Relaxed surfaces of TiSb2 (I4/mcm)

Miller indices refer to the conventional cell with roughly a = 6.7 Å, c = 5.8 Å. A slab's termination, or an adsorbate's site, needn't be the most stable one. Unless it was free, the lattice is the bulk crystal's, which may come from another functional.

A (110) slab (8 Sb and 4 Ti atoms), relaxed in r2SCAN with the first 6 atoms held:
12
Lattice="5.5529 0 0 -2.5178 4.9493 0 0 0 22.73" pbc="T T F"
Sb 4.845 0.434 6.07
Sb 2.225 2.041 6.07
Sb -0.5 3.712 7.566
Ti 0.759 1.237 8.467
Ti 2.276 3.712 8.467
Sb 3.535 1.237 9.396
Sb 0.726 2.96 10.846
Sb -1.726 4.464 10.846
Ti 0.759 1.237 13.148
Ti 2.276 3.712 13.148
Sb 3.535 1.237 13.183
Sb -0.5 3.712 14.293

A (110) slab (8 Sb and 4 Ti atoms), relaxed in r2SCAN with the first 6 atoms held:
12
Lattice="5.5529 0 0 -2.5178 4.9493 0 0 0 22.73" pbc="T T F"
Sb -0.5 3.712 5.957
Ti 0.759 1.237 7.099
Sb 3.535 1.237 7.077
Ti 2.276 3.712 7.099
Sb 0.725 2.961 9.396
Sb -1.725 4.463 9.396
Sb 3.535 1.237 11.251
Ti 0.759 1.237 11.71
Ti 2.276 3.712 11.71
Sb -0.5 3.712 12.808
Sb 4.855 0.428 14.157
Sb 2.215 2.047 14.157

A (110) slab with H added as an adsorbate (1 H, 24 Sb and 12 Ti atoms), relaxed in r2SCAN with the first 18 atoms held:
37
Lattice="-8.0707 4.9493 0 -0.5173 -9.8986 0 0 0 22.73" pbc="T T F"
Sb -3.743 -4.515 6.07
Sb -6.363 -2.909 6.07
Sb -0.81 -2.909 6.07
Sb -6.261 0.434 6.07
Sb -0.708 0.434 6.07
Sb -3.327 2.041 6.07
Sb -1.017 -6.187 7.566
Sb -3.535 -1.237 7.566
Sb -6.053 3.712 7.566
Ti -3.794 -6.187 8.467
Ti -7.829 -3.712 8.467
Ti -2.276 -3.712 8.467
Ti -6.312 -1.237 8.467
Ti -0.759 -1.237 8.467
Ti -4.794 1.237 8.467
Sb -5.053 -3.712 9.396
Sb -7.571 1.237 9.396
Sb -2.018 1.237 9.396
Sb -5.334 -6.892 10.821
Sb -7.797 -5.429 10.841
Sb -2.328 -2.001 10.837
Sb -4.77 -0.516 10.823
Sb -2.259 -5.402 10.875
Sb -7.837 -1.996 10.86
Sb -7.541 1.203 12.355
Sb -2.528 -8.657 12.618
Ti -7.781 -3.708 13.147
Ti -6.333 -1.258 13.147
Ti -4.808 1.286 13.059
Ti -3.79 -6.153 13.156
Ti -2.214 -3.664 13.203
Ti -0.787 -1.328 13.18
Sb -5.027 -3.687 13.831
Sb -1.01 -6.261 14.237
Sb -6.092 3.597 14.25
H -1.037 -2.772 14.32
Sb -3.539 -1.052 14.251

A (110) slab with H added as an adsorbate (1 H, 24 Sb and 12 Ti atoms), relaxed in r2SCAN with the first 18 atoms held:
37
Lattice="-8.0707 4.9493 0 -0.5173 -9.8986 0 0 0 22.73" pbc="T T F"
Sb -1.017 -6.187 5.957
Sb -3.535 -1.237 5.957
Sb -6.053 3.712 5.957
Ti -3.794 -6.187 7.099
Ti -7.829 -3.712 7.099
Sb -5.053 -3.712 7.077
Ti -2.276 -3.712 7.099
Ti -6.312 -1.237 7.099
Ti -0.759 -1.237 7.099
Sb -7.571 1.237 7.077
Ti -4.794 1.237 7.099
Sb -2.018 1.237 7.077
Sb -2.243 -5.435 9.396
Sb -7.863 -1.989 9.396
Sb -2.31 -1.989 9.396
Sb -4.761 -0.486 9.396
Sb -4.828 2.961 9.396
Sb -7.278 4.463 9.396
Sb -5.053 -3.712 11.183
Sb -2.061 1.167 11.246
Sb -7.527 1.308 11.246
Ti -3.787 -6.197 11.734
Ti -7.841 -3.71 11.734
Ti -2.264 -3.714 11.734
Ti -6.319 -1.227 11.734
Ti -0.759 -1.237 11.701
Ti -4.794 1.237 11.701
Sb -1.017 -6.187 12.734
Sb -6.495 -6.063 12.77
Sb -3.611 -1.361 12.77
Sb -3.741 -4.516 14.174
Sb -6.364 -2.908 14.174
Sb -0.768 -2.825 14.151
Sb -0.749 0.35 14.151
Sb -6.205 0.509 14.151
Sb -3.384 1.965 14.151
H -1.017 -6.187 14.459

A (110) slab with N added as an adsorbate (1 N, 24 Sb and 12 Ti atoms), relaxed in r2SCAN with the first 18 atoms held:
37
Lattice="-8.0707 4.9493 0 -0.5173 -9.8986 0 0 0 22.73" pbc="T T F"
Sb -3.743 -4.515 6.07
Sb -6.363 -2.909 6.07
Sb -0.81 -2.909 6.07
Sb -6.261 0.434 6.07
Sb -0.708 0.434 6.07
Sb -3.327 2.041 6.07
Sb -1.017 -6.187 7.566
Sb -3.535 -1.237 7.566
Sb -6.053 3.712 7.566
Ti -3.794 -6.187 8.467
Ti -7.829 -3.712 8.467
Ti -2.276 -3.712 8.467
Ti -6.312 -1.237 8.467
Ti -0.759 -1.237 8.467
Ti -4.794 1.237 8.467
Sb -5.053 -3.712 9.396
Sb -7.571 1.237 9.396
Sb -2.018 1.237 9.396
Sb -5.317 -6.9 10.848
Sb -2.303 -5.499 10.84
Sb -7.766 -5.353 10.84
Sb -7.884 -2.031 10.848
Sb -2.311 -1.988 10.836
Sb -4.742 -0.497 10.877
Sb -7.563 1.233 12.404
Ti -6.385 -1.256 13.138
Ti -4.811 1.311 13.138
Ti -3.832 -6.183 13.193
Ti -7.85 -3.68 13.193
Ti -2.248 -3.711 13.177
Ti -0.747 -1.263 13.177
Sb -5.084 -3.677 13.39
Sb -2.063 1.249 13.39
N -2.107 -2.113 14.178
Sb -0.947 -6.109 14.278
Sb -6.09 3.614 14.278
Sb -3.887 -1.022 14.7

A (110) slab (24 Sb and 12 Ti atoms), relaxed in r2SCAN with the first 18 atoms held:
36
Lattice="-8.0707 4.9493 0 -0.5173 -9.8986 0 0 0 22.73" pbc="T T F"
Sb -3.743 -4.515 6.07
Sb -6.363 -2.909 6.07
Sb -0.81 -2.909 6.07
Sb -6.261 0.434 6.07
Sb -0.708 0.434 6.07
Sb -3.327 2.041 6.07
Sb -1.017 -6.187 7.566
Sb -3.535 -1.237 7.566
Sb -6.053 3.712 7.566
Ti -3.794 -6.187 8.467
Ti -7.829 -3.712 8.467
Ti -2.276 -3.712 8.467
Ti -6.312 -1.237 8.467
Ti -0.759 -1.237 8.467
Ti -4.794 1.237 8.467
Sb -5.053 -3.712 9.396
Sb -7.571 1.237 9.396
Sb -2.018 1.237 9.396
Sb -5.323 -6.929 10.847
Sb -7.797 -5.412 10.847
Sb -2.264 -5.444 10.847
Sb -7.861 -2.012 10.847
Sb -2.318 -1.984 10.831
Sb -4.752 -0.491 10.83
Sb -7.57 1.237 12.635
Ti -2.294 -3.726 13.132
Ti -6.316 -1.26 13.132
Ti -0.754 -1.215 13.132
Ti -4.776 1.251 13.132
Ti -3.794 -6.187 13.162
Ti -7.829 -3.712 13.162
Sb -2.513 -8.627 13.433
Sb -5.073 -3.747 13.433
Sb -0.94 -6.061 14.261
Sb -3.535 -1.237 14.283
Sb -6.13 3.586 14.261

A (112) slab (16 Sb and 8 Ti atoms), relaxed in r2SCAN:
24
Lattice="5.5529 0 0 0 9.4674 0 0 0 23.6268" pbc="T T F"
Sb 1.227 2.367 7.356
Sb 4.968 5.645 7.907
Sb 4.968 8.556 7.907
Ti 2.305 4.79 8.216
Ti 2.305 9.411 8.216
Sb 3.921 2.367 8.677
Sb 2.292 7.101 9.821
Ti 3.833 0.033 10.569
Sb 1.046 0.928 10.602
Sb 1.046 3.806 10.602
Ti 3.833 4.701 10.569
Sb 5.347 7.101 11.277
Sb 3.759 2.367 12.35
Sb 2.507 5.661 13.025
Sb 2.507 8.54 13.025
Ti 5.272 4.767 13.057
Ti 5.272 9.434 13.057
Sb 1.261 2.367 13.806
Sb 5.184 7.101 14.95
Ti 1.248 0.056 15.41
Ti 1.248 4.677 15.41
Sb 4.137 0.911 15.72
Sb 4.137 3.822 15.72
Sb 2.325 7.101 16.271

A (112) slab with H added as an adsorbate (1 H, 32 Sb and 16 Ti atoms), relaxed in r2SCAN with the first 24 atoms held:
49
Lattice="5.5529 9.4674 0 -5.5529 9.4674 0 0 0 23.6268" pbc="T T F"
Sb 1.227 2.367 6.106
Sb 1.227 11.834 6.106
Sb -0.585 5.645 6.657
Sb -0.585 8.556 6.657
Sb 4.968 8.556 6.657
Sb -0.585 15.112 6.657
Ti 2.305 4.79 6.966
Ti -3.248 9.411 6.966
Ti 2.305 9.411 6.966
Ti 2.305 14.258 6.966
Sb -1.632 11.834 7.427
Sb 3.921 11.834 7.427
Sb -3.261 7.101 8.571
Sb 2.292 7.101 8.571
Ti -1.72 4.701 9.319
Ti -1.72 9.5 9.319
Ti 3.833 9.5 9.319
Ti -1.72 14.168 9.319
Sb 1.046 3.806 9.352
Sb -4.507 10.395 9.352
Sb 1.046 10.395 9.352
Sb 1.046 13.273 9.352
Sb -0.206 7.101 10.027
Sb -0.206 16.568 10.027
Sb -1.791 11.828 11.097
Sb 3.763 11.836 11.089
Ti -0.277 4.765 11.812
Sb -3.044 5.664 11.769
Sb 2.504 5.664 11.768
Sb -3.067 8.535 11.759
Sb 2.499 8.533 11.763
Ti -0.281 9.447 11.825
Ti 5.257 9.43 11.823
Ti -0.277 14.245 11.822
Sb 1.263 2.351 12.582
Sb 1.294 11.85 12.57
Sb -0.364 7.105 13.697
Sb -0.352 16.565 13.733
Ti 1.267 4.695 14.16
Ti -4.326 9.503 14.171
Ti 1.327 9.534 14.184
Ti 1.295 14.161 14.17
Sb -1.498 10.469 14.255
Sb -1.387 3.829 14.492
Sb 4.139 10.379 14.491
Sb -1.369 13.355 14.524
Sb -3.159 7.115 15.029
Sb 2.339 7.116 15.041
H -0.112 9.91 15.44

A (112) slab with H added as an adsorbate (1 H, 32 Sb and 16 Ti atoms), relaxed in r2SCAN with the first 24 atoms held:
49
Lattice="5.5529 9.4674 0 -5.5529 9.4674 0 0 0 23.6268" pbc="T T F"
Sb 1.227 2.367 6.106
Sb 1.227 11.834 6.106
Sb -0.585 5.645 6.657
Sb -0.585 8.556 6.657
Sb 4.968 8.556 6.657
Sb -0.585 15.112 6.657
Ti 2.305 4.79 6.966
Ti -3.248 9.411 6.966
Ti 2.305 9.411 6.966
Ti 2.305 14.258 6.966
Sb -1.632 11.834 7.427
Sb 3.921 11.834 7.427
Sb -3.261 7.101 8.571
Sb 2.292 7.101 8.571
Ti -1.72 4.701 9.319
Ti -1.72 9.5 9.319
Ti 3.833 9.5 9.319
Ti -1.72 14.168 9.319
Sb 1.046 3.806 9.352
Sb -4.507 10.395 9.352
Sb 1.046 10.395 9.352
Sb 1.046 13.273 9.352
Sb -0.206 7.101 10.027
Sb -0.206 16.568 10.027
Sb -1.796 11.829 11.088
Sb 3.751 11.831 11.111
Ti -0.293 4.77 11.801
Sb 2.496 5.648 11.792
Sb -3.064 5.669 11.78
Sb 2.496 8.535 11.785
Sb -3.06 8.555 11.787
Ti -0.283 9.426 11.79
Ti 5.258 9.433 11.784
Ti -0.291 14.232 11.799
Sb 1.232 2.359 12.523
Sb 1.235 11.818 12.559
Sb -0.388 7.08 13.702
Sb -0.378 16.569 13.717
Ti 1.207 4.629 14.17
Ti 1.183 9.494 14.166
Ti -4.335 9.565 14.246
Ti 1.212 14.146 14.163
Sb -1.495 3.812 14.429
Sb -1.47 10.37 14.43
Sb 4.007 10.382 14.367
Sb -1.454 13.277 14.435
Sb -3.253 7.083 15.047
Sb 2.305 7.07 15.013
H -4.497 10.919 15.343

A (112) slab with N added as an adsorbate (1 N, 32 Sb and 16 Ti atoms), relaxed in r2SCAN with the first 24 atoms held:
49
Lattice="5.5529 9.4674 0 -5.5529 9.4674 0 0 0 23.6268" pbc="T T F"
Sb 1.227 2.367 6.106
Sb 1.227 11.834 6.106
Sb -0.585 5.645 6.657
Sb -0.585 8.556 6.657
Sb 4.968 8.556 6.657
Sb -0.585 15.112 6.657
Ti 2.305 4.79 6.966
Ti -3.248 9.411 6.966
Ti 2.305 9.411 6.966
Ti 2.305 14.258 6.966
Sb -1.632 11.834 7.427
Sb 3.921 11.834 7.427
Sb -3.261 7.101 8.571
Sb 2.292 7.101 8.571
Ti -1.72 4.701 9.319
Ti -1.72 9.5 9.319
Ti 3.833 9.5 9.319
Ti -1.72 14.168 9.319
Sb 1.046 3.806 9.352
Sb -4.507 10.395 9.352
Sb 1.046 10.395 9.352
Sb 1.046 13.273 9.352
Sb -0.206 7.101 10.027
Sb -0.206 16.568 10.027
Sb -1.864 11.834 11.045
Sb 3.814 11.834 11.103
Ti -0.276 4.768 11.802
Sb 2.489 5.69 11.758
Sb -3.063 8.511 11.758
Ti -0.297 9.433 11.826
Ti 5.277 9.433 11.802
Ti -0.297 14.236 11.826
Sb -3.029 5.621 11.865
Sb 2.524 8.58 11.865
Sb 1.128 11.834 12.248
Sb 1.251 2.367 12.626
Sb -0.386 7.119 13.707
Sb -0.386 16.55 13.707
Ti 1.293 4.777 14.173
Ti -4.26 9.424 14.173
Ti 1.278 9.919 14.259
Ti 1.278 13.75 14.259
N 1.428 11.834 14.396
Sb -1.264 3.81 14.502
Sb -1.537 10.391 14.455
Sb 4.289 10.391 14.502
Sb -1.537 13.277 14.455
Sb -3.325 6.953 15.094
Sb 2.228 7.248 15.094

A (112) slab with N added as an adsorbate (1 N, 32 Sb and 16 Ti atoms), relaxed in r2SCAN with the first 24 atoms held:
49
Lattice="5.5529 9.4674 0 -5.5529 9.4674 0 0 0 23.6268" pbc="T T F"
Sb 1.227 2.367 6.106
Sb 1.227 11.834 6.106
Sb -0.585 5.645 6.657
Sb -0.585 8.556 6.657
Sb 4.968 8.556 6.657
Sb -0.585 15.112 6.657
Ti 2.305 4.79 6.966
Ti -3.248 9.411 6.966
Ti 2.305 9.411 6.966
Ti 2.305 14.258 6.966
Sb -1.632 11.834 7.427
Sb 3.921 11.834 7.427
Sb -3.261 7.101 8.571
Sb 2.292 7.101 8.571
Ti -1.72 4.701 9.319
Ti -1.72 9.5 9.319
Ti 3.833 9.5 9.319
Ti -1.72 14.168 9.319
Sb 1.046 3.806 9.352
Sb -4.507 10.395 9.352
Sb 1.046 10.395 9.352
Sb 1.046 13.273 9.352
Sb -0.206 7.101 10.027
Sb -0.206 16.568 10.027
Sb -1.754 11.834 11.049
Sb 3.729 11.827 11.097
Sb -3.097 5.697 11.73
Sb 2.464 8.499 11.732
Ti -0.308 4.763 11.845
Sb 2.482 5.594 11.841
Sb -3.061 8.597 11.842
Ti 5.254 9.435 11.83
Ti -0.288 9.453 11.804
Ti -0.3 14.212 11.808
Sb 1.22 2.366 12.326
Sb 1.275 11.82 12.605
Sb -0.489 7.161 13.635
Sb -0.502 16.501 13.655
Ti 1.263 9.367 14.167
Ti 1.292 14.276 14.156
Sb 3.985 10.39 14.289
Sb -1.502 3.83 14.384
Sb -1.273 10.382 14.491
Sb -1.25 13.268 14.521
Ti -4.132 10.221 14.575
Ti 1.416 3.819 14.659
Sb 2.081 6.872 15.08
Sb -3.49 7.295 15.103
N 1.306 2.264 15.548

A (112) slab (32 Sb and 16 Ti atoms), relaxed in r2SCAN with the first 24 atoms held:
48
Lattice="5.5529 9.4674 0 -5.5529 9.4674 0 0 0 23.6268" pbc="T T F"
Sb 1.227 2.367 6.106
Sb 1.227 11.834 6.106
Sb -0.585 5.645 6.657
Sb -0.585 8.556 6.657
Sb 4.968 8.556 6.657
Sb -0.585 15.112 6.657
Ti 2.305 4.79 6.966
Ti -3.248 9.411 6.966
Ti 2.305 9.411 6.966
Ti 2.305 14.258 6.966
Sb -1.632 11.834 7.427
Sb 3.921 11.834 7.427
Sb -3.261 7.101 8.571
Sb 2.292 7.101 8.571
Ti -1.72 4.701 9.319
Ti -1.72 9.5 9.319
Ti 3.833 9.5 9.319
Ti -1.72 14.168 9.319
Sb 1.046 3.806 9.352
Sb -4.507 10.395 9.352
Sb 1.046 10.395 9.352
Sb 1.046 13.273 9.352
Sb -0.206 7.101 10.027
Sb -0.206 16.568 10.027
Sb -1.797 11.834 11.097
Sb 3.751 11.834 11.094
Ti -0.286 4.767 11.807
Sb -3.055 5.659 11.775
Sb 2.498 5.663 11.77
Sb -3.055 8.538 11.77
Sb 2.498 8.542 11.775
Ti -0.288 9.433 11.806
Ti 5.267 9.435 11.807
Ti -0.288 14.236 11.806
Sb 1.256 2.367 12.557
Sb 1.25 11.834 12.553
Sb -0.372 7.102 13.702
Sb -0.372 16.567 13.702
Ti 1.246 4.679 14.159
Ti -4.307 9.522 14.159
Ti 1.242 9.524 14.159
Ti 1.242 14.144 14.159
Sb -1.417 3.823 14.467
Sb -1.419 10.379 14.471
Sb 4.136 10.378 14.467
Sb -1.419 13.29 14.471
Sb -3.224 7.098 15.014
Sb 2.328 7.103 15.014
